Relaxed structures: LaAlGe2

In LaAlGe2, every Ge atom was replaced by Ga or Sn. Each began in the structure of LaAlGe2, and the atoms and the lattice relaxed within its symmetry.

LaAlGe2 (P-3m1), relaxed in LDA (GPAW):
{"group": "P-3m1", "cell": {"a": 4.263, "c": 11.145}, "sites": [["Al", "2d", "1/3", "2/3", 0.4145], ["Ge", "2d", "1/3", "2/3", 0.0144], ["Ge", "2d", "1/3", "2/3", 0.6449], ["La", "2c", 0, 0, 0.1863]]}

LaAlGa2 (P-3m1), unstable to distortion according to a learned potential, relaxed in LDA (GPAW):
{"group": "P-3m1", "cell": {"a": 4.266, "c": 11.249}, "sites": [["Al", "2d", "1/3", "2/3", 0.4101], ["Ga", "2d", "1/3", "2/3", 0.6474], ["Ga", "2d", "1/3", "2/3", 0.9896], ["La", "2c", 0, 0, 0.1927]]}

LaAlGa2 (P-3m1), unstable to distortion according to a learned potential, relaxed in r2SCAN (our DFT code):
{"group": "P-3m1", "cell": {"a": 4.301, "c": 11.621}, "sites": [["Al", "2d", "1/3", "2/3", 0.4145], ["Ga", "2d", "1/3", "2/3", 0.6431], ["Ga", "2d", "1/3", "2/3", 0.994], ["La", "2c", 0, 0, 0.195]]}

LaAlGa2 (P-3m1), unstable to distortion according to a learned potential, relaxed in HSE06 (our DFT code):
{"group": "P-3m1", "cell": {"a": 4.332, "c": 11.507}, "sites": [["Al", "2d", "1/3", "2/3", 0.4089], ["Ga", "2d", "1/3", "2/3", 0.6434], ["Ga", "2d", "1/3", "2/3", 0.9921], ["La", "2c", 0, 0, 0.1945]]}

LaAlSn2 (P-3m1), relaxed in LDA (GPAW):
{"group": "P-3m1", "cell": {"a": 4.741, "c": 10.906}, "sites": [["Al", "2d", "1/3", "2/3", 0.3891], ["La", "2c", 0, 0, 0.1912], ["Sn", "2d", "1/3", "2/3", 0.0262], ["Sn", "2d", "1/3", "2/3", 0.6386]]}

LaAlSn2 (P-3m1), relaxed in r2SCAN (our DFT code):
{"group": "P-3m1", "cell": {"a": 4.774, "c": 11.55}, "sites": [["Al", "2d", "1/3", "2/3", 0.4019], ["La", "2c", 0, 0, 0.1935], ["Sn", "2d", "1/3", "2/3", 0.03], ["Sn", "2d", "1/3", "2/3", 0.6394]]}

LaAlSn2 (P-3m1), relaxed in HSE06 (our DFT code):
{"group": "P-3m1", "cell": {"a": 4.831, "c": 11.126}, "sites": [["Al", "2d", "1/3", "2/3", 0.3876], ["La", "2c", 0, 0, 0.1919], ["Sn", "2d", "1/3", "2/3", 0.0202], ["Sn", "2d", "1/3", "2/3", 0.6329]]}

LaAlSn2 (P-3m1), held on the lattice of LaAlGe2, relaxed in PBEsol (our DFT code):
{"group": "P-3m1", "cell": {"a": 4.293, "c": 11.228}, "sites": [["Al", "2d", "1/3", "2/3", 0.413], ["La", "2c", 0, 0, 0.1947], ["Sn", "2d", "1/3", "2/3", 0.0403], ["Sn", "2d", "1/3", "2/3", 0.6478]]}

LaAlSn2 (P-3m1), held on the lattice of LaAlGe2, relaxed in LDA (GPAW):
{"group": "P-3m1", "cell": {"a": 4.263, "c": 11.146}, "sites": [["Al", "2d", "1/3", "2/3", 0.4124], ["La", "2c", 0, 0, 0.1946], ["Sn", "2d", "1/3", "2/3", 0.0396], ["Sn", "2d", "1/3", "2/3", 0.6472]]}

LaAlSn2 (P-3m1), held on the lattice of LaAlGe2, relaxed in r2SCAN (our DFT code):
{"group": "P-3m1", "cell": {"a": 4.309, "c": 11.466}, "sites": [["Al", "2d", "1/3", "2/3", 0.4153], ["La", "2c", 0, 0, 0.1956], ["Sn", "2d", "1/3", "2/3", 0.0397], ["Sn", "2d", "1/3", "2/3", 0.6454]]}

LaAlSn2 (P-3m1), held on the lattice of LaAlGe2, relaxed in HSE06 (our DFT code):
{"group": "P-3m1", "cell": {"a": 4.316, "c": 11.381}, "sites": [["Al", "2d", "1/3", "2/3", 0.4134], ["La", "2c", 0, 0, 0.1948], ["Sn", "2d", "1/3", "2/3", 0.0383], ["Sn", "2d", "1/3", "2/3", 0.6453]]}
